Relaxed surfaces of RhIr5 (Cmmm)

Miller indices refer to the conventional cell with roughly a = 3.8 Å, b = 11.5 Å, c = 3.8 Å. A slab's termination, or an adsorbate's site, needn't be the most stable one. Unless it was free, the lattice is the bulk crystal's, which may come from another functional.

A (131) slab (20 Ir and 4 Rh atoms), relaxed in RPBE:
24
Lattice="5.4862 0 0 -1.3717 7.1274 0 0 0 21.082" pbc="T T F"
Ir 1.374 0.788 7.239
Ir 4.114 0.775 7.238
Rh -0.003 3.161 7.216
Ir 2.747 3.167 7.249
Ir 4.108 5.545 7.23
Ir 1.377 5.563 7.248
Ir 0.001 1.591 9.425
Rh 2.743 1.582 9.448
Ir 1.371 3.956 9.439
Ir 4.117 3.971 9.44
Ir 0 6.323 9.429
Ir 2.743 6.333 9.441
Rh 0 0.002 11.634
Ir 4.115 2.378 11.641
Ir 2.741 4.74 11.642
Ir 0 4.755 11.643
Ir 1.371 2.388 11.653
Ir 1.371 7.12 11.657
Ir 1.369 0.795 13.843
Ir 4.115 0.809 13.844
Ir -0.005 3.147 13.834
Ir 4.111 5.544 13.833
Ir 2.75 3.166 13.852
Rh 1.374 5.55 13.866

A (131) slab with CO added as an adsorbate (1 C, 40 Ir, 1 O and 8 Rh atoms), relaxed in RPBE with the first 24 atoms held:
50
Lattice="4.1145 7.1274 0 -6.8578 7.1274 0 0 0 21.082" pbc="T T F"
Ir -2.739 3.167 5.999
Rh -0.003 3.161 5.966
Ir -1.379 5.545 5.98
Ir -4.11 5.563 5.998
Ir 1.377 5.563 5.998
Ir -5.484 7.916 5.989
Ir -2.743 7.902 5.988
Ir 0.002 7.916 5.989
Ir 2.743 7.902 5.988
Ir -4.111 10.294 5.999
Rh -1.375 10.288 5.966
Ir -2.75 12.673 5.98
Ir 0.001 1.591 8.175
Ir -1.369 3.971 8.19
Ir 1.371 3.956 8.189
Ir -5.486 6.323 8.179
Ir -2.743 6.333 8.191
Ir 0 6.323 8.179
Ir 2.743 6.333 8.191
Rh -4.115 8.709 8.198
Ir -1.371 8.718 8.175
Rh 1.371 8.709 8.198
Ir -2.741 11.098 8.19
Ir -0.001 11.083 8.189
Ir -1.369 2.37 10.387
Ir 1.375 2.381 10.4
Ir -2.749 4.743 10.39
Ir 0.013 4.753 10.39
Ir -4.119 7.114 10.405
Rh -1.368 7.126 10.378
Ir 1.381 7.111 10.405
Ir -2.74 9.508 10.387
Ir -0.001 9.515 10.399
Ir -4.101 11.869 10.402
Ir -1.376 11.884 10.401
Rh -2.742 14.234 10.401
Ir -2.736 3.171 12.599
Ir -0.013 3.151 12.579
Ir -1.376 5.544 12.574
Rh -4.092 5.555 12.609
Rh 1.352 5.553 12.61
Ir -2.737 7.934 12.59
Ir -0.006 7.926 12.587
Ir -5.474 7.953 12.586
Ir 2.725 7.96 12.586
Ir -4.115 10.266 12.593
Ir -1.368 10.255 12.576
Ir -2.747 12.682 12.824
C -2.741 12.688 14.67
O -2.738 12.688 15.833

A (131) slab with CO added as an adsorbate (1 C, 40 Ir, 1 O and 8 Rh atoms), relaxed in RPBE with the first 24 atoms held:
50
Lattice="4.1145 7.1274 0 -6.8578 7.1274 0 0 0 21.082" pbc="T T F"
Ir -2.739 3.167 5.999
Rh -0.003 3.161 5.966
Ir -1.379 5.545 5.98
Ir -4.11 5.563 5.998
Ir 1.377 5.563 5.998
Ir -5.484 7.916 5.989
Ir -2.743 7.902 5.988
Ir 0.002 7.916 5.989
Ir 2.743 7.902 5.988
Ir -4.111 10.294 5.999
Rh -1.375 10.288 5.966
Ir -2.75 12.673 5.98
Ir 0.001 1.591 8.175
Ir -1.369 3.971 8.19
Ir 1.371 3.956 8.189
Ir -5.486 6.323 8.179
Ir -2.743 6.333 8.191
Ir 0 6.323 8.179
Ir 2.743 6.333 8.191
Rh -4.115 8.709 8.198
Ir -1.371 8.718 8.175
Rh 1.371 8.709 8.198
Ir -2.741 11.098 8.19
Ir -0.001 11.083 8.189
Ir -1.365 2.376 10.387
Ir -2.745 4.744 10.39
Ir 0.005 4.758 10.39
Rh -6.85 7.129 10.372
Ir -4.112 7.125 10.407
Rh -1.374 7.127 10.374
Ir 1.373 7.124 10.406
Ir -5.475 9.504 10.402
Ir -2.749 9.497 10.39
Ir -0.001 9.51 10.397
Ir -4.113 11.87 10.388
Ir -1.365 11.884 10.394
Ir -2.737 3.159 12.595
Ir -0.015 3.16 12.581
Rh -4.112 5.502 12.622
Ir -1.364 5.535 12.573
Rh 1.37 5.56 12.612
Ir -0.019 7.927 12.588
Ir 2.761 7.947 12.589
Ir -1.37 10.279 12.582
Ir -4.108 10.357 12.589
Ir -2.758 12.67 12.573
Ir -5.517 7.923 12.706
Ir -2.717 7.934 12.702
C -4.113 7.75 14.183
O -4.114 7.648 15.368
